Relaxed structures from a DFT study of AlCl3 adsorbed on bare Ge(111), with adatoms and rest atoms (2×2)

They can include metastable forms and reference structures, such as a clean host or a free molecule. Learned potentials proposed many of the starting structures, and made any amorphous part.

A slab (AlCl3Ge75H12), relaxed in r2SCAN+rVV10 with the first 36 atoms held:
91
Lattice="13.8561 0 0 -6.928 11.9997 0 0 0 31" pbc="T T F"
H 0.021 0.011 5.003
H 6.934 0.01 5
H 3.463 1.998 5.003
H 10.391 2.024 5.003
H 0.006 4.01 5
H 6.949 4.011 5.003
H 3.463 6.024 5.003
H 10.391 5.998 5.003
H 0.021 8.011 5.003
H 6.934 8.01 5
H -3.465 10.024 5.003
H 3.463 9.998 5.003
Ge 0 0 6.544
Ge 6.928 0 6.544
Ge 3.464 2 6.544
Ge 10.392 2 6.544
Ge 0 4 6.544
Ge 6.928 4 6.544
Ge -3.464 6 6.544
Ge 3.464 6 6.544
Ge 0 8 6.544
Ge 6.928 8 6.544
Ge -3.464 10 6.544
Ge 3.464 10 6.544
Ge 4.619 0 7.36
Ge 11.547 0 7.36
Ge 1.155 2 7.36
Ge 8.083 2 7.36
Ge -2.309 4 7.36
Ge 4.619 4 7.36
Ge 1.155 6 7.36
Ge 8.083 6 7.36
Ge -2.309 8 7.36
Ge 4.619 8 7.36
Ge -5.773 10 7.36
Ge 1.155 10 7.36
Ge 4.702 0.004 9.798
Ge 8.044 1.933 9.798
Ge 1.124 2.065 9.793
Ge -2.236 4.005 9.793
Ge 4.634 4.005 9.833
Ge 1.121 5.942 9.793
Ge 8.048 6.073 9.796
Ge -2.311 8.016 9.832
Ge 4.701 8.004 9.796
Ge 8.044 9.934 9.796
Ge 1.119 10.075 9.798
Ge 4.616 11.996 9.833
Ge 9.233 4 10.248
Ge 2.313 8.006 10.248
Ge -4.614 11.996 10.248
Ge 9.257 0.005 10.741
Ge 5.766 2.017 10.741
Ge 12.692 1.982 10.699
Ge 2.339 4.004 10.699
Ge -1.166 6.027 10.699
Ge 5.77 5.991 10.735
Ge -4.6 8.004 10.735
Ge -1.158 9.99 10.74
Ge 5.767 10.017 10.735
Ge 2.339 0.007 12.63
Ge 9.23 4.015 12.629
Ge 2.329 8.044 12.629
Ge 9.077 0.011 13.247
Ge 5.871 1.868 13.247
Ge -1.115 2.062 13.187
Ge 2.255 4.016 13.186
Ge -1.114 5.956 13.185
Ge 5.873 6.15 13.238
Ge 9.075 8.024 13.237
Ge 5.86 9.861 13.238
Ge -1.068 10.156 13.247
Ge 3.428 1.906 13.804
Ge 10.327 2.107 13.797
Ge 7.039 4.008 13.797
Ge 10.324 5.927 13.782
Ge 3.433 6.123 13.778
Ge 0.127 8.024 13.795
Ge 3.422 9.928 13.803
Ge -3.508 10.101 13.796
Ge -6.804 11.987 13.78
Ge 0.008 4.007 14.113
Ge 6.934 0.008 14.499
Ge 6.934 8.008 14.492
Ge 2.28 0.024 15.237
Ge 9.275 4.033 15.236
Ge 2.319 7.969 15.237
Al 0.017 4.002 16.612
Cl -0.137 1.948 17.185
Cl 1.873 4.897 17.181
Cl -1.685 5.162 17.182

A slab (AlCl3Ge75H12), relaxed in r2SCAN+rVV10 with the first 36 atoms held:
91
Lattice="13.8561 0 0 -6.928 11.9997 0 0 0 31" pbc="T T F"
H 0.021 0.011 5.003
H 6.934 0.01 5
H 3.463 1.998 5.003
H 10.391 2.024 5.003
H 0.006 4.01 5
H 6.949 4.011 5.003
H 3.463 6.024 5.003
H 10.391 5.998 5.003
H 0.021 8.011 5.003
H 6.934 8.01 5
H -3.465 10.024 5.003
H 3.463 9.998 5.003
Ge 0 0 6.544
Ge 6.928 0 6.544
Ge 3.464 2 6.544
Ge 10.392 2 6.544
Ge 0 4 6.544
Ge 6.928 4 6.544
Ge -3.464 6 6.544
Ge 3.464 6 6.544
Ge 0 8 6.544
Ge 6.928 8 6.544
Ge -3.464 10 6.544
Ge 3.464 10 6.544
Ge 4.619 0 7.36
Ge 11.547 0 7.36
Ge 1.155 2 7.36
Ge 8.083 2 7.36
Ge -2.309 4 7.36
Ge 4.619 4 7.36
Ge 1.155 6 7.36
Ge 8.083 6 7.36
Ge -2.309 8 7.36
Ge 4.619 8 7.36
Ge -5.773 10 7.36
Ge 1.155 10 7.36
Ge 4.702 0.005 9.798
Ge 8.044 1.934 9.798
Ge 1.123 2.066 9.793
Ge -2.236 4.005 9.793
Ge 4.635 4.005 9.832
Ge 1.121 5.942 9.792
Ge 8.047 6.073 9.797
Ge -2.312 8.017 9.832
Ge 4.701 8.005 9.797
Ge 8.044 9.934 9.797
Ge 1.119 10.075 9.798
Ge 4.616 11.995 9.832
Ge 9.234 4.001 10.249
Ge 2.313 8.006 10.249
Ge -4.615 11.998 10.248
Ge 9.257 0.005 10.741
Ge 5.766 2.018 10.741
Ge 12.691 1.981 10.698
Ge 2.34 4.004 10.698
Ge -1.166 6.028 10.698
Ge 5.769 5.991 10.736
Ge -4.6 8.004 10.736
Ge -1.159 9.991 10.74
Ge 5.767 10.018 10.737
Ge 2.335 0.007 12.63
Ge 9.23 4.017 12.631
Ge 2.328 8.041 12.631
Ge 9.075 0.01 13.248
Ge 5.871 1.868 13.248
Ge -1.117 2.063 13.184
Ge 2.252 4.016 13.184
Ge -1.116 5.957 13.184
Ge 5.871 6.151 13.241
Ge 9.074 8.023 13.24
Ge 5.86 9.861 13.241
Ge -1.069 10.157 13.248
Ge 3.428 1.907 13.802
Ge 10.326 2.105 13.798
Ge 7.039 4.008 13.797
Ge 10.325 5.927 13.79
Ge 3.43 6.121 13.783
Ge 0.124 8.025 13.796
Ge 3.42 9.926 13.802
Ge -3.51 10.102 13.795
Ge -6.806 11.989 13.783
Ge 0.005 4.008 14.109
Ge 6.933 0.008 14.502
Ge 6.933 8.008 14.497
Ge 2.285 0.024 15.236
Ge 9.27 4.028 15.237
Ge 2.316 7.974 15.236
Al 0.005 4.008 16.608
Cl -0.417 1.988 17.162
Cl 1.966 4.651 17.161
Cl -1.532 5.383 17.165

A slab (AlCl3Ge75H12), relaxed in r2SCAN+rVV10 with the first 36 atoms held:
91
Lattice="13.8561 0 0 -6.928 11.9997 0 0 0 31" pbc="T T F"
H 0.021 0.011 5.003
H 6.934 0.01 5
H 3.463 1.998 5.003
H 10.391 2.024 5.003
H 0.006 4.01 5
H 6.949 4.011 5.003
H 3.463 6.024 5.003
H 10.391 5.998 5.003
H 0.021 8.011 5.003
H 6.934 8.01 5
H -3.465 10.024 5.003
H 3.463 9.998 5.003
Ge 0 0 6.544
Ge 6.928 0 6.544
Ge 3.464 2 6.544
Ge 10.392 2 6.544
Ge 0 4 6.544
Ge 6.928 4 6.544
Ge -3.464 6 6.544
Ge 3.464 6 6.544
Ge 0 8 6.544
Ge 6.928 8 6.544
Ge -3.464 10 6.544
Ge 3.464 10 6.544
Ge 4.619 0 7.36
Ge 11.547 0 7.36
Ge 1.155 2 7.36
Ge 8.083 2 7.36
Ge -2.309 4 7.36
Ge 4.619 4 7.36
Ge 1.155 6 7.36
Ge 8.083 6 7.36
Ge -2.309 8 7.36
Ge 4.619 8 7.36
Ge -5.773 10 7.36
Ge 1.155 10 7.36
Ge 4.632 0.019 9.8
Ge 8.016 1.946 9.813
Ge 1.157 2.005 9.798
Ge -2.238 4.014 9.779
Ge 4.644 4.02 9.813
Ge 1.111 5.955 9.776
Ge 8.049 6.082 9.803
Ge -2.314 7.968 9.834
Ge 4.723 8.034 9.815
Ge 8.062 9.99 9.816
Ge 1.15 10.071 9.776
Ge 4.612 11.98 9.824
Ge 9.234 4.005 10.243
Ge 2.329 8.001 10.238
Ge 12.679 1.987 10.596
Ge 2.334 4.02 10.584
Ge -1.149 9.982 10.57
Ge -4.609 11.978 10.554
Ge 9.246 0.016 10.733
Ge 5.771 6.002 10.743
Ge -4.608 8.024 10.731
Ge 5.723 2.022 10.752
Ge -1.146 5.989 10.77
Ge 5.79 10.046 10.804
Ge 9.217 4.016 12.633
Ge 2.375 8.022 12.623
Ge 2.283 0.078 12.969
Ge -1.133 2.017 13.03
Ge 2.29 4.027 13.014
Ge -1.026 9.991 13.002
Ge 9.148 -0.001 13.257
Ge 5.682 2.002 13.274
Ge -1.057 5.842 13.321
Ge 5.883 6.181 13.259
Ge 9.103 7.958 13.251
Ge 5.898 9.99 13.352
Ge -3.401 10.02 13.612
Ge 3.437 6.105 13.738
Ge 10.344 2.121 13.759
Ge 7.04 4.026 13.805
Ge 10.348 5.874 13.837
Ge 0.171 7.963 13.797
Ge 3.435 9.897 13.832
Ge 0.084 0.167 14.098
Ge 3.269 2.045 14.072
Ge 0.131 3.792 14.122
Ge -0.096 11.983 14.059
Ge 6.952 8.044 14.518
Ge 9.245 3.981 15.245
Ge 2.305 7.993 15.243
Ge 1.207 1.962 15.868
Cl -2.99 10.448 15.978
Al -0.946 11.518 16.343
Cl 5.433 1.298 17.344
Cl 0.192 10.113 17.442

A slab (AlCl3Ge75H12), relaxed in r2SCAN+rVV10 with the first 36 atoms held:
91
Lattice="13.8561 0 0 -6.928 11.9997 0 0 0 31" pbc="T T F"
H 0.021 0.011 5.003
H 6.934 0.01 5
H 3.463 1.998 5.003
H 10.391 2.024 5.003
H 0.006 4.01 5
H 6.949 4.011 5.003
H 3.463 6.024 5.003
H 10.391 5.998 5.003
H 0.021 8.011 5.003
H 6.934 8.01 5
H -3.465 10.024 5.003
H 3.463 9.998 5.003
Ge 0 0 6.544
Ge 6.928 0 6.544
Ge 3.464 2 6.544
Ge 10.392 2 6.544
Ge 0 4 6.544
Ge 6.928 4 6.544
Ge -3.464 6 6.544
Ge 3.464 6 6.544
Ge 0 8 6.544
Ge 6.928 8 6.544
Ge -3.464 10 6.544
Ge 3.464 10 6.544
Ge 4.619 0 7.36
Ge 11.547 0 7.36
Ge 1.155 2 7.36
Ge 8.083 2 7.36
Ge -2.309 4 7.36
Ge 4.619 4 7.36
Ge 1.155 6 7.36
Ge 8.083 6 7.36
Ge -2.309 8 7.36
Ge 4.619 8 7.36
Ge -5.773 10 7.36
Ge 1.155 10 7.36
Ge 4.662 -0.001 9.818
Ge 8.037 1.936 9.801
Ge 1.149 2.021 9.802
Ge -2.243 4.031 9.777
Ge 4.639 4.005 9.823
Ge 1.104 5.962 9.777
Ge 8.044 6.078 9.787
Ge -2.308 8.011 9.841
Ge 4.706 8.013 9.801
Ge 8.071 9.967 9.818
Ge 1.117 10.079 9.787
Ge 4.614 11.99 9.823
Ge 9.229 4.008 10.232
Ge 2.313 8.014 10.231
Ge -4.612 11.996 10.509
Ge 12.687 2.003 10.605
Ge 2.322 4.018 10.606
Ge 9.258 0.004 10.724
Ge 5.75 2.009 10.745
Ge -1.16 6.016 10.748
Ge 5.768 5.99 10.723
Ge -4.607 7.993 10.718
Ge -1.146 9.992 10.718
Ge 5.784 10.028 10.745
Ge 9.239 3.995 12.615
Ge 2.345 8.014 12.614
Ge -4.546 11.903 12.955
Ge -1.154 2.108 13.059
Ge 2.229 4.067 13.06
Ge 5.887 6.162 13.222
Ge 9.13 7.988 13.195
Ge -1.075 10.095 13.194
Ge 2.126 11.996 13.222
Ge 5.915 1.867 13.268
Ge -1.075 5.886 13.277
Ge 5.837 9.822 13.269
Ge 0.001 0.034 13.723
Ge 3.45 2.03 13.725
Ge 10.312 2.082 13.751
Ge 7.055 4.02 13.777
Ge 10.338 5.892 13.791
Ge 3.449 6.12 13.751
Ge 0.141 8.002 13.784
Ge 3.4 9.915 13.781
Ge -3.415 9.931 13.967
Ge 0.074 3.887 14.23
Ge 6.99 7.985 14.496
Ge -0.006 11.947 14.496
Ge 9.258 4.002 15.212
Ge 2.309 7.992 15.211
Ge 1.458 1.488 15.287
Al -3.467 10.021 16.453
Cl -4.563 11.915 17.061
Cl -4.563 8.39 17.253
Cl -1.507 10.156 17.253

A slab (Ge75H12), relaxed in r2SCAN+rVV10 with the first 36 atoms held:
87
Lattice="13.8561 0 0 -6.928 11.9997 0 0 0 27" pbc="T T F"
H 0.021 0.011 5.003
H 6.934 0.01 5
H 3.463 1.998 5.003
H 10.391 2.024 5.003
H 0.006 4.01 5
H 6.949 4.011 5.003
H 3.463 6.024 5.003
H 10.391 5.998 5.003
H 0.021 8.011 5.003
H 6.934 8.01 5
H -3.465 10.024 5.003
H 3.463 9.998 5.003
Ge 0 0 6.544
Ge 6.928 0 6.544
Ge 3.464 2 6.544
Ge 10.392 2 6.544
Ge 0 4 6.544
Ge 6.928 4 6.544
Ge -3.464 6 6.544
Ge 3.464 6 6.544
Ge 0 8 6.544
Ge 6.928 8 6.544
Ge -3.464 10 6.544
Ge 3.464 10 6.544
Ge 4.619 0 7.36
Ge 11.547 0 7.36
Ge 1.155 2 7.36
Ge 8.083 2 7.36
Ge -2.309 4 7.36
Ge 4.619 4 7.36
Ge 1.155 6 7.36
Ge 8.083 6 7.36
Ge -2.309 8 7.36
Ge 4.619 8 7.36
Ge -5.773 10 7.36
Ge 1.155 10 7.36
Ge 4.701 0.006 9.796
Ge 11.551 0.006 9.838
Ge 8.045 1.934 9.795
Ge 1.119 2.074 9.795
Ge -2.227 4.005 9.795
Ge 4.622 4.006 9.838
Ge 1.117 5.934 9.795
Ge 8.047 6.073 9.796
Ge -2.306 8.005 9.838
Ge 4.701 8.005 9.796
Ge 8.045 9.934 9.796
Ge 1.119 10.073 9.796
Ge 2.31 0.002 10.237
Ge 9.239 4.001 10.237
Ge 2.31 8.001 10.236
Ge 9.258 0.004 10.73
Ge 5.767 2.02 10.73
Ge 12.696 1.99 10.73
Ge 2.33 4.004 10.73
Ge -1.162 6.019 10.73
Ge 5.768 5.989 10.731
Ge -4.598 8.004 10.731
Ge -1.161 9.989 10.73
Ge 5.767 10.02 10.731
Ge 2.324 0.021 12.62
Ge 9.248 4.024 12.62
Ge 2.325 8.025 12.62
Ge 9.077 0.017 13.232
Ge 5.866 1.868 13.232
Ge -1.065 2.155 13.231
Ge 2.148 4.015 13.23
Ge -1.06 5.868 13.23
Ge 5.861 6.154 13.233
Ge 9.077 8.014 13.233
Ge 5.869 9.869 13.233
Ge -1.065 10.153 13.232
Ge 0.112 0.011 13.768
Ge 3.422 1.928 13.774
Ge 10.346 2.102 13.768
Ge 7.039 4.011 13.767
Ge 10.351 5.927 13.775
Ge 3.417 6.101 13.768
Ge 0.111 8.01 13.768
Ge 3.423 9.928 13.773
Ge -3.51 10.101 13.767
Ge 6.933 0.009 14.484
Ge 0.005 4.009 14.486
Ge 6.933 8.008 14.486
Ge 2.315 0.011 15.201
Ge 9.244 4.008 15.201
Ge 2.313 8.008 15.201
